Relaxed structures: P4/nmm InBi(001) on Pm-3m Ca3PN(100)

2 cells of InBi(001) on 2 of Ca3PN(100), with [100] along [001]; the film is strained by −3.5% and −3.5% in the plane and +7.5% along its normal. The learned potential PET-MAD placed the film on the substrate, for up to three pairs of terminations. DFT then relaxed up to 6 Å on each side of the interface, with the rest of the substrate held and the rest of the film rigid, and the same atoms of each slab alone.

The interface (12 Bi, 30 Ca, 12 In, 10 N and 10 P atoms), relaxed in r2SCAN+rVV10:
74
Lattice="0 4.6974 0 -9.3948 0 0 0 0 53.76" pbc="T T F"
Ca -3.041 4.697 6.823
N -2.438 2.343 6.917
Ca -0.342 2.348 7.287
P -9.216 0.001 9.094
Ca -6.713 2.347 9.108
Ca -3.012 2.346 9.114
P -4.734 4.694 9.396
Ca -0.01 2.345 11.201
N -7.024 2.346 11.372
N -2.355 2.347 11.417
Ca -7.08 4.695 11.398
Ca -2.278 4.695 11.379
Ca -4.696 2.343 11.682
P -4.697 0 13.753
P 0 0 13.753
Ca -7.046 2.349 13.753
Ca -2.349 2.349 13.753
Ca -7.046 0 16.102
Ca -2.349 0 16.102
N -7.046 2.349 16.102
Ca -4.697 2.349 16.102
N -2.349 2.349 16.102
Ca 0 2.349 16.102
P -4.697 0 18.451
P 0 0 18.451
Ca -7.046 2.349 18.451
Ca -2.349 2.349 18.451
Ca -7.046 0 20.799
Ca -2.349 0 20.799
N -7.046 2.349 20.799
Ca -4.697 2.349 20.799
N -2.349 2.349 20.799
Ca 0 2.349 20.799
P -4.697 0 23.148
P 0 0 23.148
Ca -7.046 2.349 23.148
Ca -2.349 2.349 23.148
Ca -9.381 2.34 25.275
Ca -2.371 0.005 25.532
N -7.041 2.342 25.48
Ca -6.977 4.695 25.461
N -2.321 2.353 25.596
Ca -4.688 2.339 25.723
P -9.354 0.014 27.434
Ca -7.394 2.389 27.772
P -4.795 4.598 27.83
Ca -1.909 2.41 27.874
Ca -4.927 2.197 29.863
Ca -8.063 0.036 30.047
N -7.209 2.298 30.089
Bi -1.999 0.41 30.715
Bi -7.417 2.559 32.282
In -2.682 2.872 32.498
In -0.337 0.986 33.248
In -4.975 1.55 33.615
Bi -0.953 3.494 35.144
Bi -4.37 4.037 35.42
In -7.333 3.654 35.573
Bi -7.23 1.326 37.654
Bi -2.533 1.326 37.654
In -4.881 1.327 39.624
In -0.183 1.327 39.624
In -7.229 3.675 39.628
In -2.532 3.675 39.628
Bi -4.881 3.675 41.596
Bi -0.183 3.675 41.596
Bi -7.234 1.322 43.179
Bi -2.536 1.322 43.179
In -4.883 1.334 45.128
In -0.185 1.334 45.128
In -7.224 3.675 45.13
In -2.527 3.675 45.13
Bi -4.874 3.683 47.02
Bi -0.177 3.683 47.02

The strained slab of P4/nmm InBi(001) alone (12 Bi and 12 In atoms), relaxed in r2SCAN+rVV10:
24
Lattice="0 4.6974 0 -9.3948 0 0 0 0 28" pbc="T T F"
Bi -7.189 1.347 6.553
Bi -2.491 1.347 6.553
In -4.84 1.344 8.476
In -0.142 1.344 8.476
In -7.19 3.695 8.476
In -2.492 3.695 8.476
Bi -4.842 3.691 10.454
Bi -0.145 3.691 10.454
Bi -7.192 1.343 12.026
Bi -2.495 1.343 12.026
In -4.843 1.343 13.996
In -0.145 1.343 13.996
In -7.191 3.692 14
In -2.494 3.692 14
Bi -4.843 3.691 15.968
Bi -0.145 3.691 15.968
Bi -7.196 1.338 17.551
Bi -2.498 1.338 17.551
In -4.845 1.35 19.5
In -0.147 1.35 19.5
In -7.186 3.692 19.502
In -2.489 3.692 19.502
Bi -4.836 3.7 21.392
Bi -0.139 3.7 21.392

The interface (12 Bi, 30 Ca, 12 In, 10 N and 10 P atoms), relaxed in r2SCAN+rVV10:
74
Lattice="0 4.6974 0 -9.3948 0 0 0 0 53.76" pbc="T T F"
Ca -1.992 2.349 7.121
P -0.387 4.691 7.485
Ca -7.16 4.694 8.764
Ca -9.29 2.343 9.241
N -6.971 2.348 9.411
N -2.506 2.345 9.376
Ca -2.227 4.695 9.642
Ca -4.748 2.348 9.973
Ca -7.264 2.348 11.719
Ca -2.212 2.346 11.817
P -4.595 0.002 11.895
P -0.056 0.003 11.923
Ca -7.046 0 14.121
Ca -2.349 0 14.121
N -7.046 2.349 14.121
Ca -4.697 2.349 14.121
N -2.349 2.349 14.121
Ca 0 2.349 14.121
P -4.697 0 16.47
P 0 0 16.47
Ca -7.046 2.349 16.47
Ca -2.349 2.349 16.47
Ca -7.046 0 18.819
Ca -2.349 0 18.819
N -7.046 2.349 18.819
Ca -4.697 2.349 18.819
N -2.349 2.349 18.819
Ca 0 2.349 18.819
P -4.697 0 21.167
P 0 0 21.167
Ca -7.046 2.349 21.167
Ca -2.349 2.349 21.167
Ca -7.046 0 23.516
Ca -2.349 0 23.516
N -7.046 2.349 23.516
Ca -4.697 2.349 23.516
N -2.349 2.349 23.516
Ca 0 2.349 23.516
P -9.314 0.011 25.845
P -4.761 0.008 25.786
Ca -7.074 2.345 25.83
Ca -2.293 2.385 25.895
Ca -6.986 0.011 27.989
Ca -4.622 2.435 28.123
N -7.054 2.343 28.244
N -2.325 2.42 28.151
Ca -0.042 2.398 28.244
Ca -2.424 0.08 28.633
P -4.972 0.116 30.075
Ca -6.818 2.448 30.527
Bi -9.161 0.086 30.735
Bi -3.915 3.326 31.95
In -1.165 3.932 33.123
In -8.101 1.285 33.327
In -6.337 3.634 33.938
In -3.742 0.821 34.087
Bi -1.067 1.722 35.151
Bi -5.912 1.482 35.987
Bi -8.366 3.719 37.254
Bi -3.668 3.719 37.254
In -8.365 1.371 39.228
In -3.668 1.371 39.228
In -6.017 3.72 39.224
In -1.319 3.72 39.224
Bi -6.017 1.37 41.196
Bi -1.319 1.37 41.196
Bi -8.369 3.715 42.779
Bi -3.672 3.715 42.779
In -8.36 1.37 44.73
In -3.662 1.37 44.73
In -6.018 3.727 44.728
In -1.321 3.727 44.728
Bi -6.01 1.379 46.62
Bi -1.313 1.379 46.62
